Relaxed structures from a DFT study of HCOOH adsorbed on amorphous Si2N2O with 1.7 NH2, 3.4 OH and 3.4 NH per nm²

They can include metastable forms and reference structures, such as a clean host or a free molecule. Learned potentials proposed many of the starting structures, and made any amorphous part.

A slab (CH26N38O20Si35), relaxed in r2SCAN+rVV10 with the first 43 atoms held:
120
Lattice="10.922 0 0 0.0679 10.7905 0 0 0 29" pbc="T T F"
H 0.708 9.594 5
H 10.115 7.177 5.79
N 0.896 10.101 5.853
H 7.609 5.787 5.981
H 4.85 7.588 6.139
H 3.106 3.447 6.18
H 0.412 4.178 6.151
H 6.426 8.573 6.28
H 3.903 5.499 6.486
H 7.761 3.693 6.649
O 9.733 1.228 6.785
H 4.053 0.94 6.923
N 7.094 8.241 6.956
Si 10.594 10.637 6.956
N 2.712 3.195 7.079
Si 4.576 6.609 7.206
Si 7.427 6.565 7.23
Si 10.137 7.73 7.165
N 9.49 9.339 7.226
N 7.232 0.273 7.261
Si 1.631 9.395 7.302
H 3.095 9.39 7.338
N 7.762 3.068 7.436
Si 1.142 3.917 7.402
H 6.286 0.528 7.525
Si 8.35 1.5 7.583
N 0.922 7.84 7.628
Si 3.59 1.934 7.909
Si 7.85 9.495 7.861
N 6.018 6.035 8.082
N 8.939 6.819 8.06
N 0.775 10.541 8.269
N 3.588 7.161 8.469
O 0.424 2.97 8.571
N 1.164 5.246 8.554
Si 1.85 6.815 8.665
O 4.874 2.335 8.835
O 2.588 1.441 9.069
Si 8.107 3.356 9.133
N 8.503 1.684 9.304
N 9.365 4.446 9.44
Si 9.002 6.091 9.548
Si 0.161 4.258 9.594
Si 1.458 0.441 9.609
N 7.65 9.66 9.611
Si 6.164 5.465 9.729
N 6.686 3.828 9.953
Si 3.832 7.167 10.187
Si 7.763 0.539 10.255
Si 5.565 2.567 10.29
O 10.335 6.61 10.291
N 2.103 7.256 10.347
O 2.453 10.033 10.27
N 7.522 6.311 10.388
O 4.795 5.884 10.496
N 0.434 1.042 10.886
N 6.261 1.107 10.969
Si 1.797 8.781 11.062
N 0.13 9.11 11.065
O 4.4 8.354 11.152
O 4.59 3.359 11.295
N 0.415 4.02 11.324
Si 7.958 9.214 11.319
N 8.796 10.732 11.535
Si 10.422 7.642 11.552
Si 10.465 10.617 11.68
Si 0.831 2.42 11.873
Si 8.005 6.421 12.03
N 8.824 7.922 11.973
N 2.451 2.226 12.336
N 6.628 9.338 12.414
Si 5.927 0.186 12.458
Si 3.685 3.366 12.606
Si 3.974 8.985 12.64
Si 10.734 5.075 12.719
N 0.361 6.744 12.703
N 2.306 8.679 12.713
N 8.972 5.167 12.767
N 4.314 10.677 12.785
O 3.191 4.818 13.105
O 10.896 2.143 13.263
N 6.862 6.482 13.28
O 10.724 10.463 13.303
Si 3.239 1.131 13.434
O 6.607 1.006 13.704
Si 6.462 8.114 13.711
O 6.755 3.73 13.765
Si 1.368 7.673 13.78
N 4.375 2.416 13.886
Si 7.663 5.066 13.98
N 4.753 8.206 13.974
N 0.619 4.566 14.143
Si 0.325 0.872 14.231
H 4.283 7.331 14.225
Si 6.039 2.388 14.363
N 2.007 0.673 14.528
Si 2.251 5.01 14.462
H 0.318 3.71 14.579
H 10.755 9.062 14.553
N 2.366 6.68 14.763
O 0.51 8.475 14.911
O 7.305 8.476 15.047
H 2.278 10.731 15.202
H 4.308 8.981 15.293
H 3.371 3.396 15.454
N 8.023 5.22 15.618
H 6.916 9.164 15.618
H 9.53 0.901 15.651
O 10.49 0.967 15.657
O 2.824 4.153 15.717
H 2.274 6.938 15.74
H 8.493 6.051 15.945
N 6.409 2.329 16.019
O 3.84 9.428 16.116
H 8.268 4.403 16.157
H 6.299 1.457 16.519
H 6.213 3.127 16.604
O 5.872 10.224 16.674
C 4.672 10.117 16.852
H 4.159 10.622 17.683

A slab (CH26N38O20Si35), relaxed in r2SCAN+rVV10 with the first 43 atoms held:
120
Lattice="10.922 0 0 0.0679 10.7905 0 0 0 29" pbc="T T F"
H 0.708 9.594 5
H 10.115 7.177 5.79
N 0.896 10.101 5.853
H 7.609 5.787 5.981
H 4.85 7.588 6.139
H 3.106 3.447 6.18
H 0.412 4.178 6.151
H 6.426 8.573 6.28
H 3.903 5.499 6.486
H 7.761 3.693 6.649
O 9.733 1.228 6.785
H 4.053 0.94 6.923
N 7.094 8.241 6.956
Si 10.594 10.637 6.956
N 2.712 3.195 7.079
Si 4.576 6.609 7.206
Si 7.427 6.565 7.23
Si 10.137 7.73 7.165
N 9.49 9.339 7.226
N 7.232 0.273 7.261
Si 1.631 9.395 7.302
H 3.095 9.39 7.338
N 7.762 3.068 7.436
Si 1.142 3.917 7.402
H 6.286 0.528 7.525
Si 8.35 1.5 7.583
N 0.922 7.84 7.628
Si 3.59 1.934 7.909
Si 7.85 9.495 7.861
N 6.018 6.035 8.082
N 8.939 6.819 8.06
N 0.775 10.541 8.269
N 3.588 7.161 8.469
O 0.424 2.97 8.571
N 1.164 5.246 8.554
Si 1.85 6.815 8.665
O 4.874 2.335 8.835
O 2.588 1.441 9.069
Si 8.107 3.356 9.133
N 8.503 1.684 9.304
N 9.365 4.446 9.44
Si 9.002 6.091 9.548
Si 0.161 4.258 9.594
Si 1.454 0.444 9.609
N 7.655 9.658 9.617
Si 6.163 5.469 9.73
N 6.688 3.83 9.952
Si 3.832 7.18 10.185
Si 7.768 0.538 10.26
Si 5.569 2.568 10.289
O 10.335 6.617 10.288
N 2.1 7.26 10.344
O 2.443 10.037 10.269
N 7.525 6.311 10.391
O 4.799 5.899 10.5
N 0.428 1.042 10.89
N 6.27 1.111 10.976
O 4.39 8.384 11.127
Si 1.798 8.784 11.064
N 0.128 9.115 11.095
O 4.597 3.379 11.283
N 0.423 4.025 11.318
Si 7.963 9.207 11.327
N 8.794 10.728 11.545
Si 10.425 7.638 11.557
Si 10.462 10.623 11.701
Si 0.837 2.425 11.861
Si 8.01 6.408 12.034
N 8.827 7.912 11.985
N 2.46 2.236 12.298
N 6.639 9.325 12.435
Si 5.928 0.177 12.459
Si 3.682 3.385 12.586
Si 3.974 8.983 12.642
Si 10.748 5.067 12.715
N 0.369 6.736 12.7
N 2.304 8.68 12.711
N 4.314 10.683 12.739
N 8.988 5.153 12.759
O 3.179 4.829 13.101
O 10.912 2.168 13.257
N 6.872 6.439 13.287
O 10.705 10.503 13.339
Si 3.254 1.136 13.385
O 6.601 0.988 13.719
Si 6.407 8.068 13.681
O 6.753 3.709 13.792
Si 1.378 7.669 13.772
N 4.372 2.425 13.856
N 4.746 8.189 13.924
Si 7.698 5.022 13.971
N 0.621 4.567 14.149
Si 0.345 0.919 14.245
Si 6.016 2.369 14.361
H 4.202 7.455 14.374
H 10.877 9.181 14.41
N 2.034 0.693 14.487
Si 2.252 5.01 14.465
H 0.291 3.739 14.618
N 2.349 6.68 14.787
O 0.498 8.512 14.863
O 7.255 8.474 15.042
H 2.237 0.001 15.199
H 3.331 3.362 15.438
N 8.128 5.13 15.594
H 7.607 7.746 15.583
O 10.586 1.066 15.692
O 2.84 4.153 15.714
H 2.203 6.917 15.762
H 8.161 9.537 15.757
H 9.789 0.552 15.896
H 8.851 5.742 15.943
N 6.299 2.285 16.04
H 7.999 4.318 16.18
O 8.874 9.922 16.36
H 6.343 1.378 16.478
H 5.866 2.955 16.659
O 9.078 7.77 16.991
C 9.448 8.919 17.023
H 10.298 9.273 17.619

A slab (CH26N38O20Si35), relaxed in r2SCAN+rVV10 with the first 43 atoms held:
120
Lattice="10.922 0 0 0.0679 10.7905 0 0 0 29" pbc="T T F"
H 0.708 9.594 5
H 10.115 7.177 5.79
N 0.896 10.101 5.853
H 7.609 5.787 5.981
H 4.85 7.588 6.139
H 3.106 3.447 6.18
H 0.412 4.178 6.151
H 6.426 8.573 6.28
H 3.903 5.499 6.486
H 7.761 3.693 6.649
O 9.733 1.228 6.785
H 4.053 0.94 6.923
N 7.094 8.241 6.956
Si 10.594 10.637 6.956
N 2.712 3.195 7.079
Si 4.576 6.609 7.206
Si 7.427 6.565 7.23
Si 10.137 7.73 7.165
N 9.49 9.339 7.226
N 7.232 0.273 7.261
Si 1.631 9.395 7.302
H 3.095 9.39 7.338
N 7.762 3.068 7.436
Si 1.142 3.917 7.402
H 6.286 0.528 7.525
Si 8.35 1.5 7.583
N 0.922 7.84 7.628
Si 3.59 1.934 7.909
Si 7.85 9.495 7.861
N 6.018 6.035 8.082
N 8.939 6.819 8.06
N 0.775 10.541 8.269
N 3.588 7.161 8.469
O 0.424 2.97 8.571
N 1.164 5.246 8.554
Si 1.85 6.815 8.665
O 4.874 2.335 8.835
O 2.588 1.441 9.069
Si 8.107 3.356 9.133
N 8.503 1.684 9.304
N 9.365 4.446 9.44
Si 9.002 6.091 9.548
Si 0.161 4.258 9.594
Si 1.458 0.441 9.609
N 7.652 9.659 9.61
Si 6.161 5.465 9.727
N 6.685 3.828 9.953
Si 3.831 7.173 10.189
Si 7.767 0.538 10.254
Si 5.566 2.566 10.29
O 10.332 6.597 10.303
N 2.101 7.249 10.347
O 2.448 10.031 10.267
N 7.523 6.307 10.384
O 4.793 5.886 10.496
N 0.437 1.044 10.889
N 6.265 1.107 10.959
N 0.126 9.102 11.039
O 4.384 8.368 11.147
Si 1.797 8.776 11.06
O 4.609 3.351 11.323
N 0.403 4.015 11.33
Si 7.958 9.216 11.317
N 8.8 10.73 11.534
Si 10.417 7.646 11.551
Si 10.47 10.607 11.669
Si 0.825 2.414 11.891
Si 7.995 6.421 12.025
N 8.816 7.92 11.973
Si 5.913 0.189 12.44
N 2.449 2.244 12.35
N 6.624 9.343 12.406
Si 3.687 3.374 12.625
Si 10.738 5.084 12.714
N 0.352 6.753 12.709
N 2.295 8.68 12.715
Si 3.966 8.988 12.655
N 4.3 10.694 12.741
N 8.972 5.182 12.795
O 3.21 4.826 13.134
N 6.82 6.452 13.245
O 10.902 2.115 13.289
O 10.755 10.421 13.277
Si 3.238 1.128 13.425
O 6.594 1.008 13.689
Si 6.42 8.1 13.671
Si 1.363 7.68 13.785
N 4.368 2.421 13.915
O 6.861 3.678 13.876
Si 7.664 5.085 13.976
N 4.76 8.232 13.955
N 0.618 4.558 14.129
Si 0.311 0.818 14.239
Si 6.019 2.37 14.392
H 4.229 7.489 14.407
N 2.014 0.653 14.517
H 0.354 3.648 14.473
Si 2.24 5.015 14.468
H 10.743 9.054 14.602
N 2.341 6.681 14.789
O 0.515 8.473 14.934
O 7.381 8.405 14.971
H 7.544 9.329 15.179
H 2.284 10.709 15.187
H 3.388 3.435 15.485
O 10.398 0.741 15.603
N 8.042 5.428 15.63
O 2.763 4.134 15.733
H 7.899 6.419 15.825
H 2.142 6.9 15.761
N 6.193 2.373 16.09
H 10.306 1.53 16.176
H 7.489 4.879 16.282
H 9.553 5.303 16.392
H 7.135 2.306 16.455
H 5.577 1.798 16.645
O 9.926 3.055 16.782
O 10.375 5.233 16.994
C 10.623 3.971 17.193
H 0.619 3.809 17.774

A slab (CH26N38O20Si35), relaxed in r2SCAN+rVV10 with the first 43 atoms held:
120
Lattice="10.922 0 0 0.0679 10.7905 0 0 0 29" pbc="T T F"
H 0.708 9.594 5
H 10.115 7.177 5.79
N 0.896 10.101 5.853
H 7.609 5.787 5.981
H 4.85 7.588 6.139
H 3.106 3.447 6.18
H 0.412 4.178 6.151
H 6.426 8.573 6.28
H 3.903 5.499 6.486
H 7.761 3.693 6.649
O 9.733 1.228 6.785
H 4.053 0.94 6.923
N 7.094 8.241 6.956
Si 10.594 10.637 6.956
N 2.712 3.195 7.079
Si 4.576 6.609 7.206
Si 7.427 6.565 7.23
Si 10.137 7.73 7.165
N 9.49 9.339 7.226
N 7.232 0.273 7.261
Si 1.631 9.395 7.302
H 3.095 9.39 7.338
N 7.762 3.068 7.436
Si 1.142 3.917 7.402
H 6.286 0.528 7.525
Si 8.35 1.5 7.583
N 0.922 7.84 7.628
Si 3.59 1.934 7.909
Si 7.85 9.495 7.861
N 6.018 6.035 8.082
N 8.939 6.819 8.06
N 0.775 10.541 8.269
N 3.588 7.161 8.469
O 0.424 2.97 8.571
N 1.164 5.246 8.554
Si 1.85 6.815 8.665
O 4.874 2.335 8.835
O 2.588 1.441 9.069
Si 8.107 3.356 9.133
N 8.503 1.684 9.304
N 9.365 4.446 9.44
Si 9.002 6.091 9.548
Si 0.161 4.258 9.594
Si 1.453 0.444 9.609
N 7.655 9.658 9.616
Si 6.163 5.469 9.73
N 6.688 3.83 9.952
Si 3.832 7.181 10.185
Si 7.768 0.538 10.26
Si 5.568 2.568 10.289
O 10.334 6.617 10.288
N 2.1 7.261 10.345
O 2.443 10.037 10.27
N 7.525 6.311 10.391
O 4.799 5.9 10.5
N 0.428 1.042 10.89
N 6.27 1.111 10.976
O 4.389 8.385 11.128
Si 1.797 8.784 11.064
N 0.128 9.115 11.095
O 4.596 3.379 11.283
N 0.423 4.025 11.318
Si 7.962 9.207 11.327
N 8.793 10.728 11.545
Si 10.424 7.638 11.557
Si 10.462 10.624 11.701
Si 0.836 2.425 11.862
Si 8.01 6.408 12.033
N 8.826 7.913 11.985
N 2.46 2.237 12.299
N 6.638 9.326 12.434
Si 5.928 0.177 12.459
Si 3.682 3.385 12.587
Si 3.972 8.983 12.642
Si 10.748 5.068 12.716
N 0.369 6.736 12.701
N 2.303 8.681 12.712
N 4.313 10.684 12.74
N 8.987 5.153 12.76
O 3.179 4.829 13.101
O 10.911 2.168 13.256
N 6.871 6.44 13.286
O 10.705 10.503 13.339
Si 3.253 1.137 13.386
O 6.601 0.989 13.719
Si 6.406 8.068 13.68
O 6.753 3.71 13.796
Si 1.376 7.669 13.773
N 4.372 2.426 13.857
N 4.745 8.19 13.924
Si 7.697 5.024 13.972
N 0.621 4.567 14.149
Si 0.344 0.919 14.245
Si 6.016 2.37 14.362
H 4.202 7.455 14.374
H 10.873 9.179 14.413
N 2.033 0.693 14.488
Si 2.252 5.011 14.466
H 0.291 3.739 14.617
N 2.348 6.681 14.787
O 0.495 8.511 14.865
O 7.256 8.476 15.039
H 2.236 0.001 15.2
H 3.331 3.364 15.439
N 8.127 5.138 15.595
H 7.605 7.751 15.584
O 10.584 1.067 15.691
O 2.84 4.154 15.714
H 2.202 6.917 15.762
H 8.148 9.548 15.757
H 9.781 0.56 15.893
H 8.853 5.75 15.939
N 6.299 2.282 16.041
H 8 4.328 16.184
O 8.853 9.94 16.364
H 6.348 1.374 16.477
H 5.867 2.95 16.662
O 9.061 7.794 17.011
C 9.423 8.945 17.041
H 10.263 9.308 17.646
